Relaxed surfaces of Fe13Ge3Ga7Mn5 (Pmm2)

Miller indices refer to the conventional cell with roughly a = 3.7 Å, b = 3.7 Å, c = 26.3 Å. A slab's termination, or an adsorbate's site, needn't be the most stable one. Unless it was free, the lattice is the bulk crystal's, which may come from another functional.

A (001) slab (13 Fe, 7 Ga, 3 Ge and 5 Mn atoms, net moment 42.8 μB), relaxed in RPBE with the first 20 atoms held:
28
Lattice="3.7224 0 0 0 3.7415 0 0 0 38.6491" pbc="T T F"
Ge 0 1.871 10.741
Fe 1.861 0 10.753
Fe 0 0 12.546
Fe 1.861 1.871 12.547
Fe 1.861 0 14.332
Ge 0 1.871 14.359
Fe 0 0 16.136
Fe 1.861 1.871 16.174
Ga 0 1.871 17.939
Fe 1.861 0 17.954
Ga 0 0 19.907
Mn 1.861 1.871 19.903
Mn 1.861 0 21.882
Ga 0 1.871 21.878
Ga 0 0 23.843
Mn 1.861 1.871 23.84
Mn 1.861 0 25.811
Ga 0 1.871 25.821
Fe 1.861 1.871 27.747
Ga 0 0 27.789
Ge 0 1.871 7.121
Fe 1.861 0 7.311
Fe 0 0 8.965
Fe 1.861 1.871 8.965
Fe 1.861 0 29.516
Fe 0 1.871 29.549
Ga 0 0 31.399
Mn 1.861 1.871 31.377

A (001) slab with N added as an adsorbate (26 Fe, 14 Ga, 6 Ge, 10 Mn and 1 N atoms, net moment 86.5 μB), relaxed in RPBE with the first 48 atoms held:
57
Lattice="3.7224 3.7415 0 -3.7224 3.7415 0 0 0 38.6491" pbc="T T F"
Ge 0 1.871 5.871
Ge 0 5.612 5.871
Fe -1.861 3.742 6.061
Fe 1.861 3.742 6.061
Fe 0 0 7.715
Fe -1.861 1.871 7.715
Fe 1.861 1.871 7.715
Fe 0 3.742 7.715
Ge 0 1.871 9.491
Fe -1.861 3.742 9.503
Fe 1.861 3.742 9.503
Ge 0 5.612 9.491
Fe 0 0 11.296
Fe -1.861 1.871 11.297
Fe 1.861 1.871 11.297
Fe 0 3.742 11.296
Ge 0 1.871 13.109
Fe -1.861 3.742 13.082
Fe 1.861 3.742 13.082
Ge 0 5.612 13.109
Fe 0 0 14.886
Fe -1.861 1.871 14.924
Fe 1.861 1.871 14.924
Fe 0 3.742 14.886
Ga 0 1.871 16.689
Fe -1.861 3.742 16.704
Fe 1.861 3.742 16.704
Ga 0 5.612 16.689
Ga 0 0 18.657
Mn -1.861 1.871 18.653
Mn 1.861 1.871 18.653
Ga 0 3.742 18.657
Ga 0 1.871 20.628
Mn -1.861 3.742 20.632
Mn 1.861 3.742 20.632
Ga 0 5.612 20.628
Ga 0 0 22.593
Mn -1.861 1.871 22.59
Mn 1.861 1.871 22.59
Ga 0 3.742 22.593
Ga 0 1.871 24.571
Mn -1.861 3.742 24.561
Mn 1.861 3.742 24.561
Ga 0 5.612 24.571
Ga 0 0 26.539
Fe -1.861 1.871 26.497
Fe 1.861 1.871 26.497
Ga 0 3.742 26.539
Fe 0 1.871 28.331
Fe -1.861 3.742 28.328
Fe 1.861 3.742 28.269
Fe 0 5.612 28.331
Mn -1.861 1.88 30.159
Ga 0.139 3.742 30.232
Ga 3.584 3.742 30.232
Mn -1.861 5.603 30.159
N -1.861 3.742 30.603

A (001) slab with O added as an adsorbate (26 Fe, 14 Ga, 6 Ge, 10 Mn and 1 O atoms, net moment 87.4 μB), relaxed in RPBE with the first 48 atoms held:
57
Lattice="3.7224 3.7415 0 -3.7224 3.7415 0 0 0 38.6491" pbc="T T F"
Ge 0 1.871 5.871
Ge 0 5.612 5.871
Fe -1.861 3.742 6.061
Fe 1.861 3.742 6.061
Fe 0 0 7.715
Fe -1.861 1.871 7.715
Fe 1.861 1.871 7.715
Fe 0 3.742 7.715
Ge 0 1.871 9.491
Fe -1.861 3.742 9.503
Fe 1.861 3.742 9.503
Ge 0 5.612 9.491
Fe 0 0 11.296
Fe -1.861 1.871 11.297
Fe 1.861 1.871 11.297
Fe 0 3.742 11.296
Ge 0 1.871 13.109
Fe -1.861 3.742 13.082
Fe 1.861 3.742 13.082
Ge 0 5.612 13.109
Fe 0 0 14.886
Fe -1.861 1.871 14.924
Fe 1.861 1.871 14.924
Fe 0 3.742 14.886
Ga 0 1.871 16.689
Fe -1.861 3.742 16.704
Fe 1.861 3.742 16.704
Ga 0 5.612 16.689
Ga 0 0 18.657
Mn -1.861 1.871 18.653
Mn 1.861 1.871 18.653
Ga 0 3.742 18.657
Ga 0 1.871 20.628
Mn -1.861 3.742 20.632
Mn 1.861 3.742 20.632
Ga 0 5.612 20.628
Ga 0 0 22.593
Mn -1.861 1.871 22.59
Mn 1.861 1.871 22.59
Ga 0 3.742 22.593
Ga 0 1.871 24.571
Mn -1.861 3.742 24.561
Mn 1.861 3.742 24.561
Ga 0 5.612 24.571
Ga 0 0 26.539
Fe -1.861 1.871 26.497
Fe 1.861 1.871 26.497
Ga 0 3.742 26.539
Fe -1.861 3.742 28.221
Fe 1.861 3.742 28.31
Fe 0 1.871 28.367
Fe 0 5.612 28.367
Ga 0.027 3.742 30.18
Ga 3.695 3.742 30.18
Mn 1.861 1.872 30.259
Mn 1.861 5.611 30.259
O -1.861 3.742 31.17

A (001) slab (26 Fe, 14 Ga, 6 Ge and 10 Mn atoms, net moment 85.6 μB), relaxed in RPBE with the first 48 atoms held:
56
Lattice="3.7224 3.7415 0 -3.7224 3.7415 0 0 0 38.6491" pbc="T T F"
Ge 0 1.871 5.871
Ge 0 5.612 5.871
Fe -1.861 3.742 6.061
Fe 1.861 3.742 6.061
Fe 0 0 7.715
Fe -1.861 1.871 7.715
Fe 1.861 1.871 7.715
Fe 0 3.742 7.715
Ge 0 1.871 9.491
Fe -1.861 3.742 9.503
Fe 1.861 3.742 9.503
Ge 0 5.612 9.491
Fe 0 0 11.296
Fe -1.861 1.871 11.297
Fe 1.861 1.871 11.297
Fe 0 3.742 11.296
Ge 0 1.871 13.109
Fe -1.861 3.742 13.082
Fe 1.861 3.742 13.082
Ge 0 5.612 13.109
Fe 0 0 14.886
Fe -1.861 1.871 14.924
Fe 1.861 1.871 14.924
Fe 0 3.742 14.886
Ga 0 1.871 16.689
Fe -1.861 3.742 16.704
Fe 1.861 3.742 16.704
Ga 0 5.612 16.689
Ga 0 0 18.657
Mn -1.861 1.871 18.653
Mn 1.861 1.871 18.653
Ga 0 3.742 18.657
Ga 0 1.871 20.628
Mn -1.861 3.742 20.632
Mn 1.861 3.742 20.632
Ga 0 5.612 20.628
Ga 0 0 22.593
Mn -1.861 1.871 22.59
Mn 1.861 1.871 22.59
Ga 0 3.742 22.593
Ga 0 1.871 24.571
Mn -1.861 3.742 24.561
Mn 1.861 3.742 24.561
Ga 0 5.612 24.571
Ga 0 0 26.539
Fe -1.861 1.871 26.497
Fe 1.861 1.871 26.497
Ga 0 3.742 26.539
Fe 0 1.871 28.301
Fe -1.861 3.742 28.267
Fe 1.861 3.742 28.267
Fe 0 5.612 28.301
Mn -1.861 1.871 30.13
Mn 1.861 1.87 30.13
Ga 0 0 30.153
Ga 0 3.742 30.153
